Relaxed surfaces of AlFe4B6 (Cmmm)

Miller indices refer to the conventional cell with roughly a = 3.0 Å, b = 21.1 Å, c = 2.9 Å. A slab's termination, or an adsorbate's site, needn't be the most stable one. Unless it was free, the lattice is the bulk crystal's, which may come from another functional.

A (131) slab (6 Al, 36 B and 24 Fe atoms, net moment 50.1 μB), relaxed in r2SCAN:
66
Lattice="4.1778 0 0 1.0665 11.0571 0 0 0 25.4097" pbc="T T F"
B 3.005 7.171 7.185
B 4.128 4.327 7.404
B 4.118 5.98 7.513
Fe 1.04 7.746 7.473
B 1.039 1.494 7.636
B 1.052 3.137 7.699
Fe 2.105 5.134 7.662
Al 3.128 9.241 7.702
Fe 3.176 2.401 7.923
B 2.106 0.321 8.153
Fe 1.09 10.794 8.204
B 0.955 6.47 9.047
B 2.007 3.676 9.247
Fe 3.099 7.063 9.331
B 3.074 0.92 9.521
Fe 4.137 4.558 9.608
B 2.016 5.325 9.835
Al 0.997 8.654 9.76
Fe 1.029 1.75 9.861
B 3.077 2.572 10.064
Fe 3.072 10.256 10.186
B 5.167 10.818 10.339
B 3.06 5.925 11.101
B 4.1 3.115 11.314
Fe 0.985 6.513 11.283
B 0.961 0.359 11.594
Fe 2.031 3.975 11.582
Al 3.07 8.08 11.71
Fe 3.054 1.134 11.809
B 4.123 4.756 11.833
B 0.976 2.004 12.082
Fe 0.979 9.659 12.156
B 3.073 10.225 12.322
B 0.987 5.378 13.087
B 2.018 2.542 13.328
Fe 3.081 5.944 13.254
Fe 4.118 3.412 13.6
B 4.114 10.847 13.577
Al 0.99 7.523 13.7
Fe 0.963 0.571 13.828
B 2.033 4.187 13.816
B 3.071 1.431 14.096
Fe 3.075 9.09 14.127
B 1 9.678 14.309
B 3.071 4.785 15.071
Fe 0.988 5.347 15.224
B 4.095 1.974 15.346
Fe 1.964 2.796 15.549
Al 3.063 6.949 15.649
B 2.045 10.278 15.574
Fe 4.101 11.045 15.802
B 4.097 3.626 15.889
Fe 0.961 8.54 16.078
B 0.987 0.87 16.163
B 3.105 9.133 16.362
Fe 2.97 4.809 17.206
B 0.887 4.225 17.257
Fe 3.995 2.145 17.486
B 1.942 1.408 17.711
Al 0.932 6.362 17.708
Fe 1.956 10.469 17.748
B 1.955 3.052 17.774
Fe 3.02 7.857 17.937
B 4.12 9.623 17.897
B 3.043 0.219 18.006
B 1.055 8.432 18.224

A (131) slab with AlB4Fe2 beyond the crystal's formula (6 Al, 34 B and 22 Fe atoms, net moment 41.1 μB), relaxed in r2SCAN:
62
Lattice="4.1778 0 0 1.0665 11.0571 0 0 0 24.9125" pbc="T T F"
B 4.074 5.506 7.148
B 1.021 2.661 7.448
B 1.009 4.306 7.401
Fe 2.01 6.188 7.551
B 4.06 7.073 7.634
Fe 3.128 3.552 7.706
Al 3.101 10.34 7.692
B 2.116 1.464 7.88
Fe 4.211 0.967 8.078
B 1.008 7.726 8.712
Fe 3.117 8.255 9.035
B 1.996 4.834 9.066
B 3.059 2.101 9.31
Fe 4.117 5.691 9.413
Al 1.02 9.82 9.426
B 2.011 6.521 9.572
Fe 1.025 2.937 9.69
B 3.066 3.739 9.853
Fe 2.036 0.377 9.987
B 4.125 0.928 10.107
B 3.095 7.127 10.814
Fe 1.008 7.709 11
B 4.114 4.298 11.09
Fe 2.044 5.167 11.343
B 0.976 1.53 11.366
Al 3.104 9.265 11.454
Fe 3.084 2.317 11.583
B 4.14 5.957 11.572
B 0.997 3.18 11.853
Fe 5.192 10.83 11.927
B 2.031 0.34 12.103
B 1.022 6.574 12.81
Fe 3.105 7.141 12.986
B 2.056 3.733 13.06
B 3.09 0.956 13.34
Fe 4.146 4.597 13.329
B 2.076 5.384 13.547
Al 1.015 8.706 13.459
Fe 1.008 1.747 13.569
B 3.116 2.616 13.823
Fe 3.111 10.262 13.913
B 5.201 10.844 14.099
B 3.105 5.985 14.806
Fe 1.016 6.536 14.925
B 4.164 3.175 15.06
Fe 2.028 3.977 15.222
B 1.042 0.393 15.341
Fe 3.114 1.223 15.499
Al 3.099 8.151 15.487
B 4.172 4.813 15.602
B 1.056 2.08 15.847
Fe 1.002 9.715 15.878
B 3.11 10.245 16.2
Fe 3.019 5.946 16.834
B 0.936 5.449 17.032
Fe 4.103 3.362 17.206
Al 1.018 7.631 17.221
B 4.237 10.898 17.278
Fe 1.042 0.726 17.361
B 2.043 2.607 17.511
B 2.031 4.253 17.465
B 3.156 1.408 17.764

A (131) slab with Al beyond the crystal's formula (7 Al, 36 B and 24 Fe atoms, net moment 44.5 μB), relaxed in r2SCAN:
67
Lattice="4.1778 0 0 1.0665 11.0571 0 0 0 26.3845" pbc="T T F"
B 3.047 2.046 7.193
Fe 1 2.825 7.55
Al 1.002 9.721 7.455
B 4.152 0.849 7.622
B 3.031 3.64 7.578
Fe 2.079 0.371 7.865
B 4.146 4.39 8.555
B 2.983 7.146 8.61
Fe 1.063 7.74 8.924
Fe 2.089 5.14 8.988
B 0.917 1.5 9.108
B 4.159 6.018 9.067
Al 3.089 9.234 9.168
Fe 3.068 2.338 9.451
B 0.947 3.19 9.578
Fe 5.156 10.84 9.749
B 2.003 0.334 9.882
B 0.975 6.508 10.526
B 2.013 3.735 10.781
Fe 3.112 7.1 10.769
Fe 4.134 4.573 11.049
B 3.048 0.943 11.134
Al 1.002 8.664 11.218
B 2.046 5.37 11.27
Fe 0.981 1.737 11.353
B 3.058 2.598 11.589
Fe 3.077 10.247 11.699
B 5.167 10.803 11.85
B 3.08 5.971 12.541
Fe 1.002 6.533 12.732
B 4.117 3.14 12.807
Fe 2.022 4 13.039
B 0.968 0.354 13.112
Al 3.082 8.097 13.192
Fe 3.075 1.137 13.345
B 4.129 4.784 13.272
B 0.981 1.998 13.577
Fe 0.984 9.662 13.652
B 3.083 10.224 13.844
B 0.996 5.392 14.534
Fe 3.087 5.948 14.686
B 2.039 2.54 14.795
Fe 4.116 3.401 15.031
B 4.118 10.825 15.115
Al 0.984 7.531 15.166
Fe 0.963 0.565 15.336
B 2.049 4.195 15.25
B 3.084 1.403 15.603
Fe 3.051 9.095 15.616
B 1.011 9.687 15.859
B 3.095 4.804 16.502
Fe 1.008 5.355 16.636
B 4.15 1.948 16.807
Fe 2.029 2.8 16.933
Al 3.075 6.961 17.217
B 4.18 3.638 17.276
B 2.005 10.177 17.317
Fe 4.075 11.055 17.397
Fe 0.923 8.455 17.46
B 0.951 0.748 17.829
B 3.18 9.049 17.774
Fe 3.018 4.767 18.52
B 2.066 1.498 18.806
Fe 4.098 2.313 18.835
B 0.946 4.289 18.762
Al 0.984 6.474 18.929
B 2.05 3.092 19.191
